Relaxed surfaces of IrNb4B4 (Immm)

Miller indices refer to the conventional cell with roughly a = 3.3 Å, b = 3.2 Å, c = 19.6 Å. A slab's termination, or an adsorbate's site, needn't be the most stable one. Unless it was free, the lattice is the bulk crystal's, which may come from another functional.

A (001) slab with Ir beyond the crystal's formula (4 B, 2 Ir and 4 Nb atoms, net moment 1.6 μB), relaxed in r2SCAN:
10
Lattice="3.1237 0 0 0 3.3423 0 0 0 24.8978" pbc="T T F"
Ir 0 0 7.552
Nb 1.562 1.671 8.944
B 0 0 9.822
B 1.562 0 10.758
Nb 0 1.671 11.518
Nb 1.562 0 13.38
B 0 1.671 14.14
B 1.562 1.671 15.075
Nb 0 0 15.954
Ir 1.562 1.671 17.345

A (001) slab (16 B, 4 Ir and 16 Nb atoms, net moment 2.1 μB), relaxed in r2SCAN with the first 18 atoms held:
36
Lattice="3.1237 0 0 0 6.6845 0 0 0 35.0157" pbc="T T F"
Nb 1.562 0 13.379
Nb 1.562 3.342 13.379
B 0 1.671 14.131
B 0 5.013 14.131
B 1.562 1.671 15.123
B 1.562 5.013 15.123
Nb 0 0 15.88
Nb 0 3.342 15.88
Ir 1.562 1.671 17.508
Ir 1.562 5.013 17.508
Nb 0 0 19.135
Nb 0 3.342 19.135
B 1.562 1.671 19.893
B 1.562 5.013 19.893
B 0 1.671 20.885
B 0 5.013 20.885
Nb 1.562 0 21.637
Nb 1.562 3.342 21.637
Ir 0 0 7.557
Nb 1.562 1.647 8.993
Nb 1.562 5.038 8.993
B 0 0 9.813
B 0 3.342 9.769
B 1.562 3.342 10.745
B 1.562 0 10.758
Nb 0 1.677 11.508
Nb 0 5.008 11.508
Nb 0 1.677 23.508
Nb 0 5.008 23.508
B 1.562 0 24.258
B 1.562 3.342 24.271
B 0 0 25.203
B 0 3.342 25.247
Nb 1.562 1.647 26.022
Nb 1.562 5.038 26.022
Ir 0 0 27.458

A (001) slab (16 B, 4 Ir and 16 Nb atoms, net moment 2.8 μB), relaxed in r2SCAN:
36
Lattice="3.3423 0 0 0 6.2475 0 0 0 35.0157" pbc="T T F"
Ir 0 0 7.566
Nb 1.671 1.564 9.005
Nb 1.671 4.683 9.005
B 0 0 9.814
B 0 3.124 9.81
B 0 1.574 10.765
B 0 4.674 10.765
Nb 1.671 0 11.514
Nb 1.671 3.124 11.549
Nb 0 1.555 13.391
Nb 0 4.693 13.391
B 1.671 3.124 14.126
B 1.671 0 14.156
B 1.671 1.552 15.137
B 1.671 4.696 15.137
Nb 0 3.124 15.85
Nb 0 0 15.94
Ir 1.671 1.713 17.508
Ir 1.671 4.534 17.508
Nb 0 0 19.075
Nb 0 3.124 19.166
B 1.671 1.552 19.879
B 1.671 4.696 19.879
B 1.671 0 20.86
B 1.671 3.124 20.89
Nb 0 1.555 21.624
Nb 0 4.693 21.624
Nb 1.671 0 23.502
Nb 1.671 3.124 23.466
B 0 1.574 24.25
B 0 4.674 24.25
B 0 0 25.201
B 0 3.124 25.205
Nb 1.671 1.564 26.011
Nb 1.671 4.683 26.011
Ir 0 0 27.45

A (001) slab with B4Nb4 beyond the crystal's formula (8 B, 1 Ir and 8 Nb atoms, net moment 1.9 μB), relaxed in r2SCAN:
17
Lattice="3.1237 0 0 0 3.3423 0 0 0 31.7604" pbc="T T F"
Nb 0 0 7.405
B 1.562 1.671 8.152
B 0 1.671 9.106
Nb 1.562 0 9.881
Nb 0 1.671 11.759
B 1.562 0 12.502
B 0 0 13.491
Nb 1.562 1.671 14.252
Ir 0 0 15.88
Nb 1.562 1.671 17.509
B 0 0 18.269
B 1.562 0 19.258
Nb 0 1.671 20.001
Nb 1.562 0 21.879
B 0 1.671 22.655
B 1.562 1.671 23.609
Nb 0 0 24.355
